Relaxed structures: Fm-3m Al(100) on Pnma SrRuO3(010)

4 cells of Al(100) on 1 of SrRuO3(010), with [01-1] along [100]; the film is strained by −1.0% and −1.7% in the plane and +1.7% along its normal. The learned potential PET-MAD placed the film on the substrate, for up to three pairs of terminations. DFT then relaxed up to 6 Å on each side of the interface, with the rest of the substrate held and the rest of the film rigid, and the same atoms of each slab alone.

The interface (Al24O18Ru6Sr6), relaxed in r2SCAN+rVV10:
54
Lattice="5.5315 0 0 0 5.5681 0 0 0 35.84" pbc="T T F"
Sr 2.642 0.018 7.006
Sr 5.408 2.766 7.006
O 2.786 3.092 7.006
O 0.02 5.261 7.006
O 3.987 1.23 8.743
O 1.221 1.554 8.743
Ru 0 0 8.968
Ru 2.766 2.784 8.968
O 4.31 4.014 9.194
O 1.545 4.338 9.194
O 5.511 0.307 10.931
O 2.745 2.476 10.931
Sr 0.124 2.802 10.931
Sr 2.889 5.55 10.931
O 4.302 4.015 12.646
O 1.537 4.336 12.645
Ru 5.524 0.003 12.89
Ru 2.758 2.781 12.89
O 3.975 1.225 13.089
O 1.209 1.558 13.089
Sr 2.623 0.01 14.831
Sr 5.389 2.773 14.831
O 2.78 3.066 14.809
O 0.014 5.285 14.81
O 3.889 1.142 16.633
O 1.123 1.641 16.633
Ru 5.515 0.012 16.974
Ru 2.749 2.769 16.973
O 4.504 3.815 16.956
O 1.74 4.533 16.954
Al 3.986 1.235 18.524
Al 1.22 1.546 18.525
Al 4.295 4.044 18.71
Al 1.528 4.306 18.709
Al 2.815 0.029 20.623
Al 0.05 2.752 20.623
Al 0.047 0.007 20.717
Al 2.813 2.774 20.716
Al 1.438 1.386 22.748
Al 4.204 1.396 22.748
Al 1.427 4.169 22.727
Al 4.192 4.181 22.727
Al 0.05 2.783 24.79
Al 2.816 2.783 24.79
Al 0.05 5.567 24.79
Al 2.816 5.567 24.79
Al 1.431 1.39 26.827
Al 4.197 1.39 26.827
Al 1.431 4.175 26.827
Al 4.197 4.175 26.827
Al 0.048 2.781 28.877
Al 2.814 2.781 28.877
Al 0.048 5.565 28.877
Al 2.814 5.565 28.877

The strained slab of Fm-3m Al(100) alone (Al24), relaxed in r2SCAN+rVV10:
24
Lattice="5.5315 0 0 0 5.5681 0 0 0 24" pbc="T T F"
Al 1.437 1.396 6.864
Al 4.203 1.396 6.864
Al 1.437 4.18 6.864
Al 4.203 4.18 6.864
Al 0.054 0.004 8.893
Al 2.82 0.004 8.893
Al 0.054 2.788 8.893
Al 2.82 2.788 8.893
Al 1.438 1.396 10.972
Al 4.203 1.396 10.972
Al 1.438 4.18 10.972
Al 4.203 4.18 10.972
Al 0.055 0.004 13.018
Al 2.821 0.004 13.018
Al 0.055 2.788 13.018
Al 2.821 2.788 13.018
Al 1.436 1.395 15.055
Al 4.202 1.395 15.055
Al 1.436 4.179 15.055
Al 4.202 4.179 15.055
Al 0.054 0.001 17.104
Al 2.819 0.001 17.104
Al 0.054 2.786 17.104
Al 2.819 2.786 17.104
